Relaxed surfaces of Cu3As (Pm-3m)

Miller indices refer to the conventional cell with roughly a = 3.7 Å. A slab's termination, or an adsorbate's site, needn't be the most stable one. Unless it was free, the lattice is the bulk crystal's, which may come from another functional.

A (111) slab with S added as an adsorbate (12 As, 36 Cu and 1 S atoms), relaxed in r2SCAN with the first 24 atoms held:
49
Lattice="7.8619 4.5391 0 0 9.0781 0 0 0 20.5592" pbc="T T F"
As 0 0 5.676
As 2.621 4.539 5.676
As 5.241 9.078 5.676
Cu 1.328 2.259 5.885
Cu 3.913 2.259 5.885
Cu 0 4.559 5.885
Cu 5.241 4.559 5.885
Cu 1.293 6.798 5.885
Cu 3.948 6.798 5.885
Cu 6.534 6.798 5.885
Cu 2.621 9.098 5.885
Cu 6.569 11.338 5.885
Cu 1.274 0.736 7.935
Cu 2.621 3.068 7.935
Cu 1.346 5.275 7.935
Cu 3.895 5.275 7.935
Cu 6.588 5.275 7.935
Cu 0 7.607 7.935
Cu 5.241 7.607 7.935
Cu 3.967 9.814 7.935
Cu 6.515 9.814 7.935
As 0 3.026 8.023
As 5.241 3.026 8.023
As 2.621 7.565 8.023
As 2.621 1.513 10.005
As 0 6.052 9.979
As 5.241 6.052 10.005
Cu 0 1.514 10.101
Cu 3.931 3.782 10.101
Cu 3.93 8.321 10.101
Cu 1.334 3.836 10.157
Cu 2.586 6.005 10.157
Cu 1.252 8.315 10.157
Cu 6.528 8.376 10.157
Cu 5.276 10.544 10.157
Cu 6.61 12.854 10.157
Cu 1.328 2.338 12.183
Cu 5.309 4.52 12.183
Cu 3.881 6.759 12.183
Cu 6.534 6.877 12.183
Cu 2.553 9.059 12.183
Cu 3.981 11.298 12.183
As 0 0.23 12.326
As 2.82 4.424 12.326
Cu 0 4.474 12.291
Cu 1.367 6.841 12.291
As 5.042 8.963 12.326
Cu 6.495 11.38 12.291
S 0 6.052 13.845

A (111) slab with S added as an adsorbate (12 As, 36 Cu and 1 S atoms), relaxed in r2SCAN with the first 24 atoms held:
49
Lattice="7.8619 4.5391 0 0 9.0781 0 0 0 20.5592" pbc="T T F"
As 0 0 5.676
As 2.621 4.539 5.676
As 5.241 9.078 5.676
Cu 1.328 2.259 5.885
Cu 3.913 2.259 5.885
Cu 0 4.559 5.885
Cu 5.241 4.559 5.885
Cu 1.293 6.798 5.885
Cu 3.948 6.798 5.885
Cu 6.534 6.798 5.885
Cu 2.621 9.098 5.885
Cu 6.569 11.338 5.885
Cu 1.274 0.736 7.935
Cu 2.621 3.068 7.935
Cu 1.346 5.275 7.935
Cu 3.895 5.275 7.935
Cu 6.588 5.275 7.935
Cu 0 7.607 7.935
Cu 5.241 7.607 7.935
Cu 3.967 9.814 7.935
Cu 6.515 9.814 7.935
As 0 3.026 8.023
As 5.241 3.026 8.023
As 2.621 7.565 8.023
Cu 0.06 1.492 10.106
As 2.7 1.559 10.097
Cu 1.298 3.845 10.106
Cu 2.561 6.031 10.106
As 5.241 5.96 10.097
Cu 3.979 8.28 10.106
Cu 6.504 8.28 10.106
Cu 1.322 8.384 10.106
As 7.782 10.637 10.097
Cu 3.858 3.824 10.154
Cu 6.624 3.824 10.154
Cu 5.241 10.507 10.154
Cu 3.886 2.243 12.25
Cu 1.336 2.379 12.198
Cu 5.241 4.591 12.25
Cu 3.849 6.731 12.198
Cu 6.633 6.731 12.198
Cu 1.284 6.918 12.198
Cu 2.728 9.046 12.198
Cu 7.754 9.046 12.198
Cu 6.597 11.321 12.25
As 0.278 0.16 12.385
As 2.343 4.699 12.385
As 5.241 8.757 12.385
S 5.241 3.026 13.798

A (111) slab (12 As and 36 Cu atoms), relaxed in HSE06+D4 with the first 24 atoms held:
48
Lattice="7.8619 4.5391 0 0 9.0781 0 0 0 20.5592" pbc="T T F"
As 0 0 5.676
As 2.621 4.539 5.676
As 5.241 9.078 5.676
Cu 1.328 2.259 5.885
Cu 3.913 2.259 5.885
Cu 0 4.559 5.885
Cu 5.241 4.559 5.885
Cu 1.293 6.798 5.885
Cu 3.948 6.798 5.885
Cu 6.534 6.798 5.885
Cu 2.621 9.098 5.885
Cu 6.569 11.338 5.885
Cu 1.274 0.736 7.935
Cu 2.621 3.068 7.935
Cu 1.346 5.275 7.935
Cu 3.895 5.275 7.935
Cu 6.588 5.275 7.935
Cu 0 7.607 7.935
Cu 5.241 7.607 7.935
Cu 3.967 9.814 7.935
Cu 6.515 9.814 7.935
As 0 3.026 8.023
As 5.241 3.026 8.023
As 2.621 7.565 8.023
As 2.621 1.513 9.928
As 0 6.052 9.928
As 5.241 6.052 9.928
Cu 0 1.472 10.087
Cu 1.345 3.803 10.087
Cu 3.896 3.803 10.087
Cu 6.587 3.803 10.087
Cu 2.621 6.011 10.087
Cu 1.275 8.342 10.087
Cu 3.966 8.342 10.087
Cu 6.516 8.342 10.087
Cu 5.241 10.55 10.087
Cu 1.3 2.276 12.139
Cu 3.941 2.276 12.139
Cu 0 4.527 12.139
Cu 5.241 4.527 12.139
Cu 1.321 6.815 12.139
Cu 3.92 6.815 12.139
Cu 6.562 6.815 12.139
Cu 2.621 9.066 12.139
Cu 6.541 11.354 12.139
As 0 0 12.315
As 2.621 4.539 12.315
As 5.241 9.078 12.315

A (111) slab with S added as an adsorbate (12 As, 36 Cu and 1 S atoms), relaxed in HSE06+D4 with the first 24 atoms held:
49
Lattice="7.8619 4.5391 0 0 9.0781 0 0 0 20.5592" pbc="T T F"
As 0 0 5.676
As 2.621 4.539 5.676
As 5.241 9.078 5.676
Cu 1.328 2.259 5.885
Cu 3.913 2.259 5.885
Cu 0 4.559 5.885
Cu 5.241 4.559 5.885
Cu 1.293 6.798 5.885
Cu 3.948 6.798 5.885
Cu 6.534 6.798 5.885
Cu 2.621 9.098 5.885
Cu 6.569 11.338 5.885
Cu 1.274 0.736 7.935
Cu 2.621 3.068 7.935
Cu 1.346 5.275 7.935
Cu 3.895 5.275 7.935
Cu 6.588 5.275 7.935
Cu 0 7.607 7.935
Cu 5.241 7.607 7.935
Cu 3.967 9.814 7.935
Cu 6.515 9.814 7.935
As 0 3.026 8.023
As 5.241 3.026 8.023
As 2.621 7.565 8.023
As 0 6.052 9.935
As 2.621 1.513 9.963
As 5.241 6.052 9.963
Cu 0 1.524 10.061
Cu 1.333 3.836 10.121
Cu 3.941 3.777 10.061
Cu 2.586 6.005 10.121
Cu 1.253 8.315 10.121
Cu 3.921 8.316 10.061
Cu 6.528 8.375 10.121
Cu 5.276 10.544 10.121
Cu 6.609 12.854 10.121
As 0 0.236 12.245
Cu 1.324 2.354 12.167
As 2.825 4.421 12.245
Cu 0 4.518 12.249
Cu 5.321 4.509 12.167
Cu 1.328 6.819 12.249
Cu 3.865 6.755 12.167
Cu 6.538 6.893 12.167
Cu 2.541 9.048 12.167
As 5.036 8.96 12.245
Cu 3.997 11.294 12.167
Cu 6.534 11.358 12.249
S 0 6.052 13.848
